Relaxed structures: Cmcm CaSO4(100) on I-42d CuGaS2(101)

2 cells of CaSO4(100) on 3 of CuGaS2(101), with [010] along [11-1]; the film is strained by +4.5% and +3.6% in the plane and −1.5% along its normal. The learned potential PET-MAD placed the film on the substrate, for up to three pairs of terminations. DFT then relaxed up to 6 Å on each side of the interface, with the rest of the substrate held and the rest of the film rigid, and the same atoms of each slab alone.

The interface (24 Ca, 30 Cu, 30 Ga, 96 O and 84 S atoms), relaxed in r2SCAN+rVV10:
264
Lattice="-2.6528 5.8653 0 -13.2638 -5.8653 0 0 0 57.6" pbc="T T F"
S -12.258 1.563 6.967
S -6.952 1.563 6.967
S -1.647 1.563 6.967
Cu -13.337 -5.598 7.521
Cu -10.684 0.267 7.521
Cu -5.378 0.267 7.521
Cu -13.569 -3.011 8.173
Cu -8.263 -3.011 8.173
Cu -5.611 2.854 8.173
S -14.495 -0.915 8.473
S -9.19 -0.915 8.473
S -3.884 -0.915 8.473
Ga -13.179 0.956 8.924
Ga -7.873 0.956 8.924
Ga -2.568 0.956 8.924
S -11.903 -3.18 9.63
S -9.251 2.685 9.63
S -3.945 2.685 9.63
Ga -10.619 -1.379 10.219
Ga -5.313 -1.379 10.219
Ga -2.66 4.486 10.219
S -11.946 0.38 10.804
S -6.64 0.38 10.804
S -1.335 0.38 10.804
Cu -13.263 -3.727 11.381
Cu -10.61 2.138 11.381
Cu -5.305 2.138 11.381
S -14.588 -1.967 11.98
S -9.282 -1.967 11.98
S -6.629 3.899 11.98
Cu -13.264 -0.2 12.572
Cu -7.958 -0.2 12.572
Cu -2.653 -0.2 12.572
S -11.937 -4.301 13.161
S -9.285 1.565 13.161
S -3.979 1.565 13.161
Ga -10.611 -2.533 13.755
Ga -7.958 3.332 13.755
Ga -2.653 3.332 13.755
S -11.94 -0.767 14.346
S -6.634 -0.767 14.346
S -3.982 5.098 14.346
Ga -13.264 -4.866 14.938
Ga -10.611 0.999 14.938
Ga -5.306 0.999 14.938
S -9.285 -3.099 15.531
S -6.632 2.767 15.531
S -1.326 2.767 15.531
Cu -13.264 -1.333 16.121
Cu -7.958 -1.333 16.121
Cu -5.306 4.532 16.121
S -14.588 0.433 16.712
S -9.282 0.433 16.712
S -3.977 0.433 16.712
Cu -10.611 -3.666 17.304
Cu -7.958 2.199 17.304
Cu -2.653 2.199 17.304
S -11.937 -1.901 17.893
S -6.632 -1.901 17.893
S -3.979 3.964 17.893
Ga -10.611 -0.134 18.486
Ga -5.306 -0.134 18.486
Ga -2.653 5.732 18.486
S -11.94 1.633 19.078
S -6.634 1.633 19.078
S -1.329 1.633 19.078
Ga -13.264 -2.466 19.669
Ga -7.958 -2.466 19.669
Ga -5.306 3.399 19.669
S -14.59 -0.699 20.263
S -9.285 -0.699 20.263
S -3.979 -0.699 20.263
Cu -13.264 1.066 20.852
Cu -7.958 1.066 20.852
Cu -2.653 1.066 20.852
S -11.935 -3.033 21.444
S -9.282 2.832 21.444
S -3.977 2.832 21.444
Cu -10.611 -1.267 22.035
Cu -5.306 -1.267 22.035
Cu -2.653 4.599 22.035
S -11.937 0.499 22.625
S -6.632 0.499 22.625
S -1.326 0.499 22.625
Ga -13.264 -3.599 23.218
Ga -10.611 2.266 23.218
Ga -5.306 2.266 23.218
S -14.593 -1.833 23.81
S -9.287 -1.833 23.81
S -6.634 4.032 23.81
Ga -13.268 -0.056 24.393
Ga -7.957 -0.073 24.391
Ga -2.621 -0.089 24.409
S -11.917 -4.137 24.99
S -9.309 1.674 25.021
S -3.934 1.685 24.957
Cu -7.934 3.424 25.627
Cu -2.637 3.45 25.59
Cu -10.581 -2.376 25.662
S -6.67 -0.687 26.153
S -11.966 -0.599 26.178
S -3.921 5.242 26.169
Cu -5.153 0.916 26.712
Cu -13.239 -4.696 26.753
Cu -10.604 1.137 26.877
S -6.366 2.803 27.174
S -14.555 -2.921 27.366
S -9.341 -2.998 27.508
Ga -13.395 -1.008 27.931
Ga -7.971 -1.195 28.009
Ga -5.204 4.65 27.979
Ga -8.228 2.483 28.299
S -3.934 0.456 28.552
S -12.132 -5.243 28.669
S -9.26 0.564 28.685
Ga -2.679 2.24 29.013
Ga -11.008 -3.344 29.074
S -6.353 -1.724 29.442
S -11.952 -1.392 29.589
S -4.01 3.884 29.757
O -1.693 1.538 30.666
O -10.981 -3.52 31.173
O -8.295 -2.148 31.499
O -4.451 -0.445 31.47
O -7.721 0.197 32.103
S -1.847 2.033 32.068
O -14.388 -2.546 32.215
O -14.187 0.166 32.179
O -7.521 3.092 32.202
S -10.747 -4.458 32.31
Ca -9.658 1.861 32.313
Ca -12.134 -1.483 32.397
S -8.482 -1.051 32.442
O -11.974 1.024 32.368
Ca -5.603 1.459 32.394
O -3.274 2.29 32.368
Ca -3.12 4.785 32.363
S -4.196 -1.46 32.489
O -9.911 -0.622 32.467
O -5.405 4.073 32.606
O -1.301 1.032 33.011
O -11.163 -3.684 33.512
O -8.04 -1.547 33.766
O -4.717 -0.896 33.764
O -12.618 -0.656 34.621
O -9.357 1.187 34.617
O -5.963 2.184 34.623
O -2.713 3.998 34.627
O -12.988 -5.606 35.779
Ca -10.867 -4.339 35.805
O -8.549 -3.647 35.844
O -12.971 -2.746 35.823
O -10.794 -1.772 35.804
S -12.241 -1.45 35.814
O -1.889 -0.713 35.773
S -5.575 1.447 35.846
Ca -1.779 1.843 35.797
S -9.746 1.938 35.833
S -3.092 4.822 35.8
O -6.385 -2.635 35.906
Ca -4.267 -1.499 35.894
Ca -8.425 -0.981 35.899
O -6.279 0.153 35.93
O -4.114 1.176 35.856
O -12.594 -0.619 36.999
O -9.368 1.082 37
O -5.962 2.314 36.999
O -2.736 4.015 37
O -11.264 -3.553 38.059
O -8.037 -1.852 38.059
O -4.632 -0.621 38.059
O -1.405 1.081 38.059
S -10.893 -4.368 39.24
O -14.314 -2.681 39.239
Ca -12.232 -1.4 39.239
S -4.261 -1.436 39.24
S -8.412 -1.036 39.238
O -9.863 -0.703 39.237
O -14.277 0.211 39.239
O -7.682 0.251 39.239
O -12.096 1.163 39.242
Ca -5.6 1.533 39.239
Ca -9.721 1.86 39.24
S -1.78 1.897 39.238
O -3.231 2.23 39.237
O -7.645 3.144 39.239
O -5.464 4.096 39.242
Ca -3.089 4.793 39.24
O -11.268 -3.551 40.419
O -8.042 -1.85 40.42
O -4.636 -0.619 40.419
O -1.41 1.083 40.42
O -12.59 -0.62 41.479
O -9.363 1.081 41.479
O -5.958 2.312 41.479
O -2.732 4.013 41.479
O -12.988 -5.614 42.658
Ca -10.906 -4.332 42.659
O -8.536 -3.635 42.657
O -12.951 -2.722 42.659
O -6.356 -2.681 42.658
O -10.769 -1.769 42.661
S -12.22 -1.436 42.66
Ca -4.274 -1.4 42.659
Ca -8.394 -1.073 42.66
O -1.905 -0.703 42.657
O -6.319 0.211 42.659
O -4.137 1.163 42.661
S -5.588 1.497 42.66
S -9.738 1.897 42.658
Ca -1.762 1.86 42.66
S -3.107 4.83 42.658
O -12.594 -0.619 43.839
O -9.368 1.082 43.84
O -5.962 2.314 43.839
O -2.736 4.015 43.84
O -11.264 -3.553 44.898
O -8.037 -1.852 44.899
O -4.632 -0.621 44.898
O -1.405 1.081 44.899
O -9.874 -0.712 46.048
O -3.242 2.22 46.048
S -10.881 -4.383 46.071
O -14.329 -2.665 46.068
S -4.25 -1.451 46.071
Ca -12.216 -1.43 46.066
S -8.425 -1.023 46.071
O -14.265 0.195 46.069
O -7.697 0.267 46.068
O -12.086 1.169 46.055
Ca -5.584 1.503 46.066
Ca -9.742 1.889 46.067
S -1.793 1.91 46.071
O -7.633 3.127 46.069
O -5.454 4.101 46.055
Ca -3.11 4.822 46.067
O -11.227 -3.588 47.276
O -8.079 -1.815 47.278
O -4.596 -0.655 47.276
O -1.447 1.118 47.278
O -12.484 -0.798 48.28
O -9.47 1.255 48.279
O -5.852 2.135 48.28
O -2.838 4.188 48.279
Ca -10.859 -4.421 49.456
Ca -4.227 -1.489 49.456
Ca -8.444 -0.988 49.461
Ca -1.812 1.944 49.461
S -12.204 -1.459 49.591
S -5.572 1.474 49.591
S -9.755 1.915 49.589
S -3.123 4.848 49.589
O -13.017 -5.573 49.672
O -8.553 -3.591 49.683
O -12.922 -2.767 49.672
O -6.385 -2.64 49.672
O -10.753 -1.818 49.688
O -1.921 -0.658 49.683
O -6.29 0.165 49.672
O -4.121 1.114 49.688
O -12.628 -0.51 50.621
O -9.334 0.967 50.621
O -5.996 2.422 50.621
O -2.702 3.9 50.621

The strained slab of Cmcm CaSO4(100) alone (24 Ca, 96 O and 24 S atoms), relaxed in r2SCAN+rVV10:
144
Lattice="-2.6528 5.8653 0 -13.2638 -5.8653 0 0 0 33.6" pbc="T T F"
O -11.297 -3.45 7.13
O -8.007 -1.965 7.131
O -4.665 -0.517 7.13
O -1.375 0.968 7.131
O -14.342 -2.643 8.083
O -9.879 -0.662 8.072
O -14.248 0.162 8.083
O -7.71 0.289 8.083
O -12.078 1.113 8.07
O -3.247 2.27 8.072
O -7.615 3.094 8.083
O -5.446 4.045 8.07
S -10.876 -4.396 8.164
S -4.244 -1.463 8.164
S -8.428 -1.019 8.165
S -1.796 1.914 8.165
Ca -12.184 -1.497 8.288
Ca -5.552 1.436 8.288
Ca -9.772 1.947 8.289
Ca -3.14 4.88 8.289
O -11.16 -3.73 9.473
O -8.142 -1.685 9.474
O -4.528 -0.797 9.473
O -1.51 1.248 9.474
O -12.554 -0.662 10.47
O -9.403 1.113 10.472
O -5.922 2.271 10.47
O -2.771 4.045 10.472
O -13 -5.6 11.679
Ca -10.885 -4.374 11.682
O -8.546 -3.644 11.697
O -12.935 -2.745 11.681
O -6.368 -2.667 11.679
O -10.757 -1.768 11.696
S -12.205 -1.456 11.678
Ca -4.253 -1.442 11.682
Ca -8.417 -1.039 11.683
O -1.914 -0.712 11.698
O -6.303 0.187 11.681
O -4.125 1.164 11.696
S -5.573 1.476 11.678
S -9.75 1.91 11.678
Ca -1.785 1.893 11.683
S -3.118 4.842 11.678
O -12.59 -0.623 12.849
O -5.958 2.31 12.849
O -9.364 1.078 12.851
O -2.732 4.011 12.851
O -11.26 -3.558 13.909
O -8.033 -1.856 13.91
O -4.628 -0.625 13.909
O -1.401 1.076 13.91
S -10.889 -4.373 15.091
O -14.31 -2.686 15.089
Ca -12.228 -1.404 15.089
S -4.258 -1.44 15.091
S -8.408 -1.04 15.089
O -9.859 -0.707 15.088
O -14.273 0.206 15.09
O -7.678 0.247 15.089
O -12.092 1.159 15.092
Ca -5.596 1.528 15.089
Ca -9.717 1.856 15.091
S -1.776 1.892 15.089
O -3.227 2.225 15.088
O -7.641 3.139 15.09
O -5.46 4.091 15.092
Ca -3.085 4.788 15.091
O -11.264 -3.556 16.269
O -8.038 -1.855 16.271
O -4.632 -0.623 16.269
O -1.406 1.078 16.271
O -12.586 -0.625 17.329
O -9.36 1.076 17.33
O -5.954 2.308 17.329
O -2.728 4.009 17.33
O -12.984 -5.619 18.509
Ca -10.902 -4.337 18.509
O -8.533 -3.64 18.508
O -12.947 -2.726 18.51
O -6.352 -2.686 18.509
O -10.765 -1.774 18.512
S -12.216 -1.44 18.511
Ca -4.27 -1.404 18.509
Ca -8.39 -1.077 18.511
O -1.901 -0.707 18.508
O -6.315 0.206 18.51
O -4.133 1.159 18.512
S -5.584 1.492 18.511
S -9.735 1.892 18.509
Ca -1.758 1.856 18.511
S -3.103 4.825 18.509
O -12.59 -0.623 19.689
O -9.364 1.078 19.691
O -5.958 2.31 19.689
O -2.732 4.011 19.691
O -11.26 -3.558 20.749
O -4.628 -0.625 20.749
O -8.033 -1.856 20.75
O -1.401 1.076 20.75
S -10.877 -4.388 21.922
O -14.325 -2.67 21.919
S -4.246 -1.455 21.922
Ca -12.212 -1.434 21.917
S -8.421 -1.027 21.922
O -9.87 -0.717 21.899
O -14.261 0.19 21.92
O -7.693 0.263 21.919
O -12.082 1.164 21.906
Ca -5.58 1.498 21.917
Ca -9.738 1.885 21.918
S -1.789 1.905 21.922
O -3.238 2.216 21.899
O -7.63 3.123 21.92
O -5.45 4.097 21.906
Ca -3.107 4.817 21.918
O -11.223 -3.592 23.127
O -8.075 -1.819 23.129
O -4.592 -0.66 23.127
O -1.443 1.113 23.129
O -12.48 -0.802 24.131
O -9.466 1.25 24.13
O -5.848 2.13 24.131
O -2.834 4.183 24.13
Ca -10.855 -4.426 25.306
Ca -4.223 -1.493 25.306
Ca -8.44 -0.993 25.311
Ca -1.808 1.94 25.311
S -12.2 -1.463 25.442
S -5.568 1.469 25.442
S -9.751 1.911 25.44
S -3.119 4.843 25.44
O -13.013 -5.577 25.523
O -8.549 -3.595 25.534
O -12.918 -2.772 25.523
O -6.381 -2.645 25.523
O -10.749 -1.823 25.539
O -1.917 -0.662 25.534
O -6.286 0.161 25.523
O -4.117 1.11 25.539
O -12.624 -0.515 26.471
O -9.33 0.962 26.472
O -5.992 2.418 26.471
O -2.698 3.895 26.472

The interface (24 Ca, 30 Cu, 30 Ga, 96 O and 84 S atoms), relaxed in r2SCAN+rVV10:
264
Lattice="-2.6528 5.8653 0 -13.2638 -5.8653 0 0 0 57.6" pbc="T T F"
S -14.59 -0.834 6.88
S -9.284 -0.834 6.88
S -3.979 -0.834 6.88
S -11.998 -3.13 7.867
S -9.345 2.735 7.867
S -4.04 2.735 7.867
Ga -13.644 0.771 8.005
Ga -8.339 0.771 8.005
Ga -3.034 0.771 8.005
Ga -10.619 -1.472 8.559
Ga -5.313 -1.472 8.559
Ga -2.661 4.394 8.559
S -11.863 0.371 9.288
S -6.557 0.371 9.288
S -1.252 0.371 9.288
Cu -13.165 -3.69 9.748
Cu -10.512 2.175 9.748
Cu -5.207 2.175 9.748
S -14.603 -1.992 10.389
S -9.297 -1.992 10.389
S -6.644 3.873 10.389
Cu -13.297 -0.219 10.97
Cu -7.991 -0.219 10.97
Cu -2.686 -0.22 10.97
S -11.937 -4.296 11.582
S -9.284 1.569 11.582
S -3.979 1.569 11.582
Ga -10.611 -2.533 12.171
Ga -7.958 3.332 12.171
Ga -2.653 3.332 12.171
S -11.94 -0.767 12.763
S -6.634 -0.767 12.763
S -3.982 5.098 12.763
Ga -13.264 -4.866 13.354
Ga -10.611 0.999 13.354
Ga -5.306 0.999 13.354
S -9.285 -3.099 13.948
S -6.632 2.767 13.948
S -1.326 2.767 13.948
Cu -13.264 -1.333 14.537
Cu -7.958 -1.333 14.537
Cu -5.306 4.532 14.537
S -14.588 0.433 15.129
S -9.282 0.433 15.129
S -3.977 0.433 15.129
Cu -10.611 -3.666 15.72
Cu -7.958 2.199 15.72
Cu -2.653 2.199 15.72
S -11.937 -1.901 16.31
S -6.632 -1.901 16.31
S -3.979 3.964 16.31
Ga -10.611 -0.134 16.903
Ga -5.306 -0.134 16.903
Ga -2.653 5.732 16.903
S -11.94 1.633 17.495
S -6.634 1.633 17.495
S -1.329 1.633 17.495
Ga -13.264 -2.466 18.086
Ga -7.958 -2.466 18.086
Ga -5.306 3.399 18.086
S -14.59 -0.699 18.68
S -9.285 -0.699 18.68
S -3.979 -0.699 18.68
Cu -13.264 1.066 19.269
Cu -7.958 1.066 19.269
Cu -2.653 1.066 19.269
S -11.935 -3.033 19.861
S -9.282 2.832 19.861
S -3.977 2.832 19.861
Cu -10.611 -1.267 20.452
Cu -5.306 -1.267 20.452
Cu -2.653 4.599 20.452
S -11.937 0.499 21.042
S -6.632 0.499 21.042
S -1.326 0.499 21.042
Ga -13.264 -3.599 21.635
Ga -10.611 2.266 21.635
Ga -5.306 2.266 21.635
S -14.593 -1.833 22.227
S -9.287 -1.833 22.227
S -6.634 4.032 22.227
Ga -13.264 -0.067 22.818
Ga -7.958 -0.067 22.818
Ga -2.653 -0.067 22.818
S -11.937 -4.165 23.412
S -9.285 1.701 23.412
S -3.979 1.701 23.412
Cu -10.611 -2.4 24.001
Cu -7.958 3.466 24.001
Cu -2.653 3.466 24.001
S -11.909 -0.619 24.579
S -6.645 -0.64 24.588
S -3.98 5.221 24.606
Cu -13.232 -4.771 25.195
Cu -5.289 1.094 25.187
Cu -10.629 1.176 25.189
S -14.553 -2.994 25.731
S -6.617 2.876 25.735
S -9.305 -2.928 25.798
Ga -13.214 -1.257 26.345
Ga -8.025 -1.122 26.344
Ga -5.279 4.594 26.397
S -3.979 0.506 26.95
S -14.462 0.574 26.899
S -9.305 0.664 26.983
Ga -7.929 2.462 27.548
Ga -2.52 2.199 27.55
Ga -10.533 -3.52 27.662
S -6.63 -1.6 28.113
S -3.832 4.012 28.108
S -11.915 -1.746 28.184
Cu -0.181 0.176 28.259
Cu -5.656 0.45 28.433
Cu -10.866 0.274 28.507
Cu -8.039 -2.844 29.123
Cu -13.303 -2.927 29.335
S -1.571 1.418 29.404
S -6.955 1.965 29.463
Cu -4.927 2.71 29.462
S -9.579 -4.211 29.611
O -10.28 -1.164 31.333
O -3.896 1.934 31.257
O -13.389 -2.537 31.466
O -7 0.182 31.532
O -4.996 -1.015 32.293
O -9.955 1.074 32.306
O -3.32 4.105 32.277
O -11.626 -3.937 32.435
O -7.116 -2.076 32.431
S -10.639 -0.247 32.42
O -12.098 0.076 32.449
O -0.57 1.074 32.391
Ca -7.822 2.261 32.412
S -4.087 2.837 32.413
S -13.055 -3.532 32.515
Ca -9.293 -3.152 32.467
S -6.447 -0.738 32.516
Ca -2.748 -0.1 32.503
O -5.516 3.225 32.527
Ca -14.373 -0.596 32.556
O -3.63 2.072 33.613
O -10.246 -0.926 33.693
O -13.363 -2.847 33.792
O -6.652 -0.116 33.844
O -2.231 -0.964 34.713
O -14.733 0.151 34.729
O -11.559 1.917 34.719
O -8.062 3.049 34.713
S -9.254 -3.15 35.921
O -10.706 -2.84 35.942
O -8.532 -1.857 35.927
O -12.921 -0.953 35.944
S -14.368 -0.646 35.932
Ca -10.55 -0.233 35.91
S -2.6 -0.194 35.928
O -4.051 0.118 35.924
S -7.717 2.277 35.93
Ca -3.944 2.69 35.919
O -1.839 3.935 35.945
Ca -13.025 -3.561 35.974
Ca -6.395 -0.685 35.999
O -8.445 0.988 35.961
O -1.881 1.102 35.954
O -6.266 1.977 35.973
O -14.745 0.194 37.1
O -11.52 1.895 37.101
O -8.114 3.126 37.1
O -4.888 4.827 37.101
O -13.415 -2.741 38.16
O -10.188 -1.04 38.16
O -6.783 0.192 38.16
O -3.557 1.893 38.16
O -11.594 -3.89 39.343
S -13.045 -3.556 39.341
Ca -9.219 -3.193 39.341
O -7.144 -1.91 39.34
O -4.962 -0.957 39.343
Ca -14.384 -0.588 39.34
S -6.413 -0.624 39.341
Ca -2.587 -0.26 39.341
S -10.563 -0.224 39.339
O -12.014 0.109 39.338
O -0.512 1.023 39.34
O -9.834 1.063 39.339
Ca -7.752 2.345 39.34
S -3.931 2.709 39.339
O -5.382 3.042 39.338
O -3.202 3.996 39.339
O -13.419 -2.739 40.52
O -10.193 -1.038 40.521
O -6.787 0.194 40.52
O -3.561 1.895 40.521
O -14.741 0.192 41.579
O -11.515 1.893 41.58
O -8.109 3.124 41.579
O -4.883 4.825 41.58
Ca -13.057 -3.52 42.76
S -9.237 -3.156 42.759
O -10.688 -2.823 42.758
O -8.507 -1.869 42.759
O -12.921 -0.957 42.763
S -14.371 -0.624 42.761
Ca -6.425 -0.588 42.76
Ca -10.546 -0.26 42.761
S -2.605 -0.224 42.759
O -4.056 0.109 42.758
O -8.47 1.023 42.76
O -1.875 1.063 42.759
O -6.289 1.976 42.763
S -7.739 2.309 42.761
Ca -3.914 2.672 42.761
O -1.838 3.956 42.76
O -14.745 0.194 43.939
O -11.52 1.895 43.941
O -8.114 3.126 43.939
O -4.888 4.827 43.941
O -13.415 -2.741 44.999
O -10.188 -1.04 45
O -6.783 0.192 44.999
O -3.557 1.893 45
O -12.025 0.1 46.15
O -5.393 3.033 46.15
O -11.584 -3.884 46.156
S -13.033 -3.571 46.172
Ca -9.241 -3.164 46.168
O -7.132 -1.926 46.17
O -4.952 -0.952 46.156
Ca -14.367 -0.618 46.167
S -6.401 -0.639 46.172
S -10.576 -0.211 46.172
Ca -2.609 -0.231 46.168
O -0.5 1.007 46.17
O -9.848 1.08 46.169
Ca -7.735 2.315 46.167
S -3.944 2.722 46.172
O -3.216 4.012 46.169
O -13.379 -2.776 47.377
O -10.23 -1.003 47.379
O -6.747 0.157 47.377
O -3.599 1.93 47.379
O -8.969 -3.798 48.38
O -2.337 -0.866 48.38
O -14.635 0.014 48.381
O -8.003 2.947 48.381
Ca -13.01 -3.609 49.557
Ca -6.378 -0.677 49.557
Ca -10.596 -0.176 49.562
Ca -3.964 2.756 49.562
S -9.254 -3.138 49.69
S -14.355 -0.647 49.692
S -2.622 -0.205 49.69
S -7.723 2.286 49.692
O -10.704 -2.778 49.784
O -8.537 -1.828 49.773
O -12.905 -1.006 49.789
O -4.072 0.154 49.784
O -8.441 0.977 49.773
O -1.905 1.104 49.773
O -6.273 1.926 49.789
O -1.809 3.91 49.773
O -14.78 0.302 50.722
O -11.486 1.779 50.722
O -8.148 3.235 50.722
O -4.854 4.712 50.722
